Relaxed point defects in V2AlBO5 (Pbam)

Each is one defect in a periodic cell, named by the atoms that it adds and removes. Nearby atoms may have rearranged, and its site needn't be the most stable one. Unless it was free, the lattice is the bulk crystal's, which may come from another functional.

One V vacancy (Al16B16O80V31, net moment 1 μB), relaxed in r2SCAN+U:
143
Lattice="-9.6521 0 5.7456 -19.3043 0 0 0 -12.1485 0" pbc="T T T"
O -8.454 -10.414 0.001
V -14.524 -9.455 0.018
V -4.856 -9.433 0.024
V -9.692 -8.754 0.025
V -19.331 -8.709 0.038
O -13.264 -7.808 0.015
O -3.611 -7.78 0.033
V -14.493 -6.085 0.019
V -4.812 -6.065 0.018
O -15.693 -4.368 0.025
O -6.047 -4.343 0.003
V -19.282 -3.46 0.008
V -14.45 -2.713 0.027
V -4.783 -2.694 0.018
V -4.809 -12.139 1.389
O -11.214 -11.657 1.423
O -20.851 -11.645 1.423
Al -7.315 -10.762 1.428
Al -16.987 -10.746 1.432
B -11.909 -10.456 1.444
B -21.531 -10.429 1.445
O -11.229 -9.245 1.449
O -16.038 -8.993 1.443
O -6.396 -8.963 1.442
O -18.102 -7.838 1.444
B -16.762 -7.798 1.441
B -7.075 -7.761 1.448
Al -21.693 -7.334 1.44
O -16.058 -6.591 1.44
O -6.393 -6.554 1.436
V -9.65 -6.08 1.41
O -12.909 -5.595 1.443
O -3.241 -5.56 1.448
Al -16.908 -4.818 1.437
Al -7.15 -4.697 1.443
B -12.226 -4.39 1.441
O -10.856 -4.363 1.44
B -2.54 -4.353 1.434
O -20.502 -4.313 1.416
O -12.903 -3.187 1.44
O -3.263 -3.158 1.442
O -17.779 -2.915 1.418
O -8.087 -2.91 1.416
B -17.083 -1.715 1.433
B -7.402 -1.699 1.432
Al -21.619 -1.403 1.429
Al -11.984 -1.388 1.424
O -17.758 -0.498 1.424
O -8.094 -0.497 1.424
V -14.494 -0.012 1.389
O -13.275 -10.437 1.46
O -3.596 -10.412 1.456
O -20.841 -9.226 1.454
O -8.442 -7.79 1.466
Al -12.148 -7.455 1.451
O -15.714 -1.737 1.455
O -6.036 -1.718 1.456
O -6.074 -11.18 2.842
O -15.689 -4.364 2.846
O -22.863 -0.957 2.848
O -13.226 -0.967 2.84
O -15.743 -11.191 2.851
O -18.116 -10.41 2.871
O -8.447 -10.424 2.863
V -14.524 -9.453 2.903
V -24.157 -9.432 2.891
V -9.695 -8.777 2.9
V -19.332 -8.71 2.884
O -22.898 -7.782 2.858
O -13.259 -7.805 2.888
O -10.875 -7.015 2.89
V -14.485 -6.081 2.866
V -4.815 -6.075 2.866
O -18.035 -5.129 2.948
O -8.416 -5.125 2.867
O -6.034 -4.344 2.876
V -19.27 -3.441 2.861
V -9.608 -3.374 2.878
V -24.085 -2.691 2.897
V -14.449 -2.71 2.886
O -20.493 -1.74 2.866
O -10.854 -1.728 2.86
V -19.304 0.001 2.864
V -9.652 0 2.861
O -20.551 -6.995 2.986
V -19.313 -6.058 4.212
O -20.861 -11.67 4.305
O -11.21 -11.674 4.299
Al -16.985 -10.762 4.3
Al -7.329 -10.761 4.303
B -21.548 -10.463 4.321
B -11.897 -10.467 4.321
O -22.916 -10.434 4.327
O -13.264 -10.434 4.335
O -20.867 -9.261 4.334
O -11.212 -9.268 4.324
O -25.727 -8.966 4.312
O -16.087 -8.959 4.316
B -26.386 -7.751 4.314
O -8.459 -7.753 4.319
O -18.111 -7.716 4.343
B -16.728 -7.736 4.32
Al -21.806 -7.476 4.314
Al -12.147 -7.472 4.336
O -25.683 -6.563 4.299
O -16.016 -6.557 4.321
O -22.598 -5.588 4.329
O -12.928 -5.581 4.305
Al -26.449 -4.679 4.32
Al -16.794 -4.678 4.285
B -21.899 -4.404 4.314
O -20.517 -4.412 4.306
B -12.236 -4.391 4.308
O -10.856 -4.378 4.296
O -22.537 -3.183 4.317
O -12.89 -3.176 4.311
O -17.743 -2.89 4.317
O -8.094 -2.885 4.304
O -25.346 -1.718 4.333
B -17.061 -1.688 4.314
O -15.693 -1.717 4.326
B -7.409 -1.684 4.314
Al -21.621 -1.386 4.297
Al -11.972 -1.386 4.3
O -17.747 -0.482 4.304
O -8.094 -0.478 4.299
V -24.129 -0.003 4.264
V -14.478 0 4.264
V -9.654 -6.056 4.387
V -9.651 -12.146 5.739
O -25.399 -11.191 5.712
O -15.732 -11.179 5.718
O -27.773 -10.4 5.739
O -20.543 -7.012 5.72
O -10.906 -7.038 5.675
O -18.074 -5.152 5.687
O -27.696 -5.106 5.657
V -19.271 -3.423 5.73
O -10.822 -1.76 5.737
O -20.489 -1.749 5.742
O -22.868 -0.971 5.718
O -13.202 -0.962 5.714
V -19.303 0.001 5.74
